Relaxed structures: Cm AlGa3N4(010) [wurtzite (11-20)] on Pnnm RuSb2(010)

2 cells of AlGa3N4(010) on 6 of RuSb2(010), with [001] along [103]; the film is strained by +4.8% and −2.9% in the plane and −0.5% along its normal. The learned potential PET-MAD placed the film on the substrate, for up to three pairs of terminations. DFT then relaxed up to 6 Å on each side of the interface, with the rest of the substrate held and the rest of the film rigid, and the same atoms of each slab alone.

The interface (24 Al, 72 Ga, 96 N, 42 Ru and 84 Sb atoms), relaxed in r2SCAN+rVV10:
318
Lattice="9.6037 5.9599 0 -9.6037 5.9599 0 0 0 56" pbc="T T F"
Sb -4.803 4.1 7.483
Sb -1.602 4.1 7.483
Sb 1.599 4.1 7.483
Sb 4.801 4.1 7.483
Sb -1.602 10.06 7.483
Sb 1.599 10.06 7.483
Ru -6.401 5.875 8.621
Ru -3.2 5.875 8.621
Ru 0.001 5.875 8.621
Ru 3.203 5.875 8.621
Ru 6.404 5.875 8.621
Ru 0.001 11.835 8.621
Sb -1.598 1.877 9.397
Sb 1.603 1.877 9.397
Sb -4.799 7.837 9.397
Sb -1.598 7.837 9.397
Sb 1.603 7.837 9.397
Sb 4.804 7.837 9.397
Sb -6.404 4.862 10.925
Sb -3.203 4.862 10.925
Sb -0.002 4.862 10.925
Sb 3.2 4.862 10.925
Sb 6.401 4.862 10.925
Sb -0.002 10.822 10.925
Ru -1.604 2.97 11.839
Ru 1.597 2.97 11.839
Ru -4.805 8.929 11.839
Ru -1.604 8.929 11.839
Ru 1.598 8.929 11.839
Ru 4.799 8.929 11.839
Sb 0 1.085 12.791
Sb -6.403 7.045 12.791
Sb -3.201 7.045 12.791
Sb 0 7.045 12.791
Sb 3.201 7.045 12.791
Sb 6.403 7.045 12.791
Sb -4.802 4.065 14.244
Sb -1.601 4.065 14.244
Sb 1.601 4.065 14.244
Sb 4.802 4.065 14.244
Sb -1.601 10.025 14.244
Sb 1.601 10.025 14.244
Ru 0 0 15.192
Ru -6.403 5.96 15.192
Ru -3.201 5.96 15.192
Ru 0 5.96 15.192
Ru 3.201 5.96 15.192
Ru 6.403 5.96 15.192
Sb -1.601 1.895 16.14
Sb 1.601 1.895 16.14
Sb -4.802 7.855 16.14
Sb -1.601 7.855 16.14
Sb 1.601 7.855 16.14
Sb 4.802 7.855 16.14
Sb -6.403 4.875 17.592
Sb -3.201 4.875 17.592
Sb 0 4.875 17.592
Sb 3.201 4.875 17.592
Sb 6.403 4.875 17.592
Sb 0 10.835 17.592
Ru -4.802 2.98 18.54
Ru -1.601 2.98 18.54
Ru 1.601 2.98 18.54
Ru 4.802 2.98 18.54
Ru -1.601 8.94 18.54
Ru 1.601 8.94 18.54
Sb 0 1.085 19.488
Sb -6.403 7.045 19.488
Sb -3.201 7.045 19.488
Sb 0 7.045 19.488
Sb 3.201 7.045 19.488
Sb 6.403 7.045 19.488
Sb -4.802 4.065 20.94
Sb -1.601 4.065 20.94
Sb 1.601 4.065 20.94
Sb 4.802 4.065 20.94
Sb -1.601 10.025 20.94
Sb 1.601 10.025 20.94
Ru 0 0 21.888
Ru -6.403 5.96 21.888
Ru -3.201 5.96 21.888
Ru 0 5.96 21.888
Ru 3.201 5.96 21.888
Ru 6.403 5.96 21.888
Sb -1.601 1.895 22.836
Sb 1.601 1.895 22.836
Sb -4.802 7.855 22.836
Sb -1.601 7.855 22.836
Sb 1.601 7.855 22.836
Sb 4.802 7.855 22.836
Sb -6.403 4.875 24.288
Sb -3.201 4.875 24.288
Sb 0 4.875 24.288
Sb 3.201 4.875 24.288
Sb 6.403 4.875 24.288
Sb 0 10.835 24.288
Ru -4.8 3.012 25.244
Ru -1.591 3.021 25.194
Ru -4.803 8.931 25.242
Ru 1.606 2.971 25.262
Ru -1.613 8.921 25.252
Ru 1.599 8.982 25.296
Sb 6.393 7.087 26.112
Sb -0.044 1.075 26.156
Sb -6.362 7.016 26.196
Sb -3.199 7.034 26.227
Sb 0.024 7.071 26.191
Sb 3.198 7.085 26.19
Sb -1.581 4.252 27.502
Sb 4.779 4.267 27.482
Sb -4.747 4.091 27.645
Sb -1.67 10.107 27.552
Sb 1.61 4.079 27.681
Sb 1.615 10.332 27.728
Ru 6.367 6.007 28.451
Ru -6.088 5.998 28.617
Ru 0.018 6.03 28.614
Ru 3.212 5.974 28.579
Ru 9.29 6.003 28.556
Ru -3.139 6.009 28.72
Sb -1.642 2.07 29.141
Sb 1.556 1.644 29.17
Sb -4.821 8.114 29.236
Sb -1.586 7.937 29.304
Sb 1.716 7.879 29.31
Sb 4.851 7.625 29.752
Ga 6.916 5.492 30.979
Ga 2.704 5.555 31.101
N 8.87 5.724 31.14
N -3.227 4.486 31.248
N -6.006 5.492 31.162
Ga -5.051 3.876 31.307
Ga -0.109 6.573 31.271
N 1.681 7.304 31.332
N -5.419 8.506 31.279
N -1.035 8.477 31.251
Ga 2.21 2.534 31.423
Ga -2.307 2.811 31.444
Al -0.043 10.056 31.444
N 1.412 4.217 31.523
Al -4.702 6.745 31.499
N 6.073 7.21 31.517
Ga -0.254 0.883 32.692
Ga 4.636 3.861 32.731
N 6.501 4.348 32.672
Ga -7.107 5.585 32.744
N 1.635 1.347 32.84
N 3.763 5.604 32.804
Ga 2.158 8.355 32.85
Ga -2.275 8.564 32.78
N 1.196 10.044 32.812
N -1.058 2.662 32.874
Al 0.214 4.109 32.894
Ga -2.611 5.344 32.853
N -0.731 5.744 32.866
N -3.527 7.046 32.892
Al 4.934 7.098 32.947
N 4.036 8.768 32.88
N 4.082 2.816 34.342
Ga 6.968 5.36 34.316
N -5.914 5.625 34.346
N 8.871 5.801 34.332
Ga 2.167 2.378 34.412
Ga -2.236 2.601 34.435
Ga -5.043 3.881 34.413
N -3.152 4.312 34.413
Ga 2.569 5.567 34.354
Ga -0.233 6.853 34.4
Al -4.65 7.099 34.422
N 1.651 7.294 34.391
N -1.108 8.599 34.356
Al 0.14 10.084 34.404
N 1.252 4.095 34.469
N 6.05 7.079 34.455
Ga -0.24 0.873 35.939
Ga 4.566 3.867 35.94
N 6.456 4.34 35.922
Ga -7.046 5.599 35.946
N 1.229 10.061 35.947
N 1.649 1.342 35.966
N -1.081 2.632 35.981
Al 0.159 4.115 35.986
Ga -2.64 5.365 35.965
N 3.705 5.617 35.953
N -0.742 5.79 35.959
N -3.568 7.085 35.966
Al 4.96 7.084 35.986
Ga 2.161 8.334 35.957
Ga -2.248 8.587 35.95
N 4.061 8.764 35.966
Ga 2.165 2.385 37.526
Ga -2.247 2.624 37.526
N 4.068 2.798 37.526
Ga -5.046 3.86 37.526
N 1.234 4.106 37.526
N -3.159 4.337 37.526
Ga 6.967 5.365 37.526
N -5.901 5.617 37.526
Ga 2.555 5.604 37.526
N 8.87 5.778 37.526
Ga -0.244 6.84 37.526
Al -4.633 7.089 37.526
N 6.036 7.086 37.526
N 1.642 7.317 37.526
N -1.099 8.597 37.526
Al 0.168 10.069 37.526
Ga -0.244 0.881 39.098
N 1.642 1.357 39.098
N -1.099 2.637 39.098
Ga 4.558 3.86 39.098
Al 0.168 4.109 39.098
N 6.444 4.337 39.098
Ga -2.637 5.365 39.099
Ga -7.048 5.604 39.098
N 3.702 5.617 39.098
N -0.734 5.778 39.098
N -3.567 7.086 39.098
Al 4.97 7.089 39.098
Ga 2.165 8.345 39.099
Ga -2.247 8.584 39.098
N 4.068 8.758 39.098
N 1.234 10.066 39.098
Ga 2.165 2.385 40.671
Ga -2.247 2.624 40.67
N 4.068 2.798 40.67
Ga -5.046 3.86 40.67
N 1.234 4.106 40.67
N -3.159 4.337 40.67
Ga 6.967 5.365 40.671
N -5.901 5.617 40.67
Ga 2.555 5.604 40.67
N 8.87 5.778 40.67
Ga -0.244 6.84 40.67
Al -4.633 7.089 40.67
N 6.036 7.086 40.67
N 1.642 7.317 40.67
N -1.099 8.597 40.67
Al 0.168 10.069 40.67
Ga -0.244 0.881 42.243
N 1.642 1.357 42.242
N -1.099 2.637 42.242
Ga 4.558 3.86 42.243
Al 0.168 4.109 42.243
N 6.444 4.337 42.242
Ga -2.637 5.365 42.243
Ga -7.048 5.604 42.242
N 3.702 5.617 42.242
N -0.734 5.778 42.242
N -3.567 7.086 42.243
Al 4.97 7.089 42.243
Ga 2.165 8.345 42.243
Ga -2.247 8.584 42.242
N 4.068 8.758 42.242
N 1.234 10.066 42.243
Ga 2.165 2.385 43.815
Ga -2.247 2.624 43.814
N 4.068 2.798 43.814
Ga -5.046 3.86 43.815
N 1.234 4.106 43.815
N -3.159 4.337 43.815
Ga 6.967 5.365 43.815
N -5.901 5.617 43.815
Ga 2.555 5.604 43.814
N 8.87 5.778 43.814
Ga -0.244 6.84 43.815
Al -4.633 7.089 43.815
N 6.036 7.086 43.815
N 1.642 7.317 43.815
N -1.099 8.597 43.815
Al 0.168 10.069 43.815
Ga -0.237 0.892 45.358
N 1.655 1.36 45.398
N -1.107 2.641 45.383
Ga 4.565 3.872 45.358
Al 0.162 4.111 45.359
N 6.457 4.34 45.398
Ga -2.636 5.37 45.365
Ga -7.05 5.594 45.362
N 3.695 5.621 45.383
N -0.727 5.791 45.393
N -3.582 7.085 45.381
Al 4.964 7.09 45.359
Ga 2.166 8.35 45.365
Ga -2.248 8.574 45.362
N 4.074 8.771 45.393
N 1.22 10.065 45.381
N 1.252 4.087 46.942
N 6.054 7.067 46.942
Ga 2.189 2.38 47.017
Ga -2.265 2.615 46.992
N 4.077 2.815 46.976
Ga -5.021 3.863 47.018
N -3.154 4.338 46.974
Ga 6.99 5.36 47.017
N -5.879 5.614 46.959
Ga 2.537 5.595 46.992
N 8.878 5.795 46.976
Ga -0.219 6.843 47.018
Al -4.651 7.091 46.979
N 1.648 7.318 46.974
N -1.078 8.594 46.959
Al 0.151 10.071 46.979
Ga -0.127 1.097 48.3
Al -0.039 4.092 48.27
Ga 4.675 4.077 48.3
Ga -7.246 5.594 48.294
Ga -2.514 5.571 48.305
Al 4.763 7.072 48.27
Ga -2.445 8.574 48.294
Ga 2.287 8.55 48.305
N -1.09 2.636 48.49
N 3.711 5.615 48.49
N -0.693 5.732 48.515
N -3.536 7.082 48.455
N 4.109 8.712 48.515
N 1.266 10.062 48.455
N 1.694 1.324 48.556
N 6.496 4.304 48.556

The strained slab of Cm AlGa3N4(010) [wurtzite (11-20)] alone (24 Al, 72 Ga and 96 N atoms), relaxed in r2SCAN+rVV10:
192
Lattice="9.6037 5.9599 0 -9.6037 5.9599 0 0 0 30.72" pbc="T T F"
N 4.118 2.764 6.729
N -3.1 4.32 6.686
N 8.92 5.744 6.729
N 1.702 7.3 6.686
N 1.287 4.121 6.797
N -5.883 5.626 6.758
N 6.089 7.101 6.797
N -1.081 8.605 6.758
Ga -2.422 2.634 6.939
Ga 2.293 2.599 6.928
Ga -4.923 4.081 6.929
Ga 2.379 5.614 6.939
Ga 7.094 5.579 6.928
Ga -0.121 7.061 6.929
Al -4.83 7.082 6.968
Al -0.028 10.062 6.968
Ga -0.208 0.893 8.224
Ga 4.594 3.873 8.224
Ga -2.604 5.372 8.225
Ga 2.197 8.352 8.225
N 1.66 1.367 8.272
N -1.062 2.644 8.288
Al 0.166 4.125 8.265
N 6.462 4.347 8.272
Ga -7.056 5.607 8.254
N 3.74 5.624 8.288
N -0.717 5.805 8.27
N -3.54 7.081 8.308
Al 4.968 7.105 8.265
Ga -2.254 8.587 8.254
N 4.085 8.785 8.27
N 1.261 10.061 8.308
N -3.135 4.35 9.849
N 1.667 7.33 9.849
Ga 2.172 2.405 9.875
Ga -2.235 2.628 9.879
N 4.083 2.825 9.856
Ga -5.028 3.886 9.878
N 1.232 4.122 9.874
Ga 6.974 5.385 9.875
N -5.897 5.633 9.868
Ga 2.567 5.608 9.879
N 8.885 5.805 9.856
Ga -0.227 6.866 9.878
Al -4.631 7.103 9.887
N 6.034 7.101 9.874
N -1.095 8.613 9.868
Al 0.171 10.083 9.887
Ga -0.231 0.893 11.425
N 1.653 1.368 11.432
N -1.082 2.651 11.437
Ga 4.571 3.873 11.425
Al 0.171 4.127 11.435
N 6.455 4.348 11.432
Ga -2.632 5.376 11.422
Ga -7.039 5.616 11.431
N 3.719 5.63 11.437
N -0.727 5.799 11.43
N -3.555 7.098 11.439
Al 4.973 7.107 11.435
Ga 2.17 8.356 11.422
Ga -2.237 8.596 11.431
N 4.075 8.779 11.43
N 1.247 10.079 11.439
Ga 2.174 2.401 13.001
Ga -2.237 2.64 13
N 4.077 2.813 13
Ga -5.037 3.876 13.001
N 1.244 4.122 13.001
N -3.15 4.353 13
Ga 6.976 5.38 13.001
N -5.892 5.633 13
Ga 2.564 5.62 13
N 8.879 5.794 13
Ga -0.235 6.856 13.001
Al -4.624 7.105 13.001
N 6.045 7.101 13.001
N 1.651 7.333 13
N -1.09 8.613 13
Al 0.178 10.085 13.001
Ga -0.235 0.896 14.573
N 1.651 1.373 14.573
N -1.09 2.653 14.572
Ga 4.567 3.876 14.573
Al 0.178 4.125 14.573
N 6.453 4.353 14.573
Ga -2.628 5.38 14.573
Ga -7.039 5.62 14.572
N 3.711 5.633 14.572
N -0.725 5.793 14.572
N -3.558 7.101 14.573
Al 4.979 7.105 14.573
Ga 2.174 8.36 14.573
Ga -2.238 8.6 14.572
N 4.077 8.773 14.572
N 1.244 10.081 14.573
Ga 2.174 2.401 16.145
Ga -2.237 2.64 16.144
N 4.077 2.813 16.144
Ga -5.037 3.876 16.145
N 1.244 4.122 16.145
N -3.15 4.353 16.145
Ga 6.976 5.38 16.145
N -5.892 5.633 16.145
Ga 2.564 5.62 16.144
N 8.879 5.794 16.144
Ga -0.235 6.856 16.145
Al -4.624 7.105 16.145
N 6.045 7.101 16.145
N 1.651 7.333 16.145
N -1.09 8.613 16.145
Al 0.178 10.085 16.145
Ga -0.235 0.896 17.717
N 1.651 1.373 17.717
N -1.09 2.653 17.717
Ga 4.567 3.876 17.717
Al 0.178 4.125 17.717
N 6.453 4.353 17.717
Ga -2.628 5.38 17.717
Ga -7.039 5.62 17.716
N 3.711 5.633 17.717
N -0.725 5.793 17.716
N -3.558 7.101 17.717
Al 4.979 7.105 17.717
Ga 2.174 8.36 17.717
Ga -2.238 8.6 17.716
N 4.077 8.773 17.716
N 1.244 10.081 17.717
Ga 2.174 2.401 19.289
Ga -2.237 2.64 19.289
N 4.077 2.813 19.289
Ga -5.037 3.876 19.289
N 1.244 4.122 19.289
N -3.15 4.353 19.289
Ga 6.976 5.38 19.289
N -5.892 5.633 19.289
Ga 2.564 5.62 19.289
N 8.879 5.794 19.289
Ga -0.235 6.856 19.289
Al -4.624 7.105 19.289
N 6.045 7.101 19.289
N 1.651 7.333 19.289
N -1.09 8.613 19.289
Al 0.178 10.085 19.289
Ga -0.228 0.907 20.832
Ga 4.574 3.887 20.832
Al 0.172 4.126 20.834
Ga -2.627 5.385 20.84
Ga -7.041 5.61 20.837
Al 4.973 7.106 20.834
Ga 2.175 8.365 20.84
Ga -2.239 8.59 20.837
N 1.664 1.376 20.872
N -1.098 2.656 20.857
N 6.466 4.356 20.872
N 3.704 5.636 20.857
N -0.718 5.806 20.867
N -3.573 7.101 20.856
N 4.084 8.786 20.867
N 1.229 10.081 20.856
N 1.261 4.102 22.416
N -3.144 4.353 22.448
N -5.87 5.629 22.434
N 6.063 7.082 22.416
N 1.657 7.333 22.448
N -1.069 8.609 22.434
Ga 2.198 2.396 22.491
Ga -2.256 2.631 22.467
N 4.086 2.83 22.45
Ga -5.012 3.879 22.492
Ga 7 5.376 22.491
Ga 2.546 5.611 22.467
N 8.887 5.81 22.45
Ga -0.21 6.859 22.492
Al -4.641 7.107 22.454
Al 0.16 10.087 22.454
Al -0.03 4.107 23.744
Al 4.772 7.087 23.744
Ga -0.117 1.113 23.774
Ga 4.684 4.093 23.774
Ga -7.237 5.61 23.768
Ga -2.505 5.586 23.78
Ga -2.436 8.59 23.768
Ga 2.296 8.566 23.78
N -3.527 7.097 23.93
N 1.275 10.077 23.93
N 1.703 1.34 24.03
N -1.081 2.651 23.965
N 6.505 4.32 24.03
N 3.721 5.631 23.965
N -0.684 5.748 23.989
N 4.118 8.728 23.989
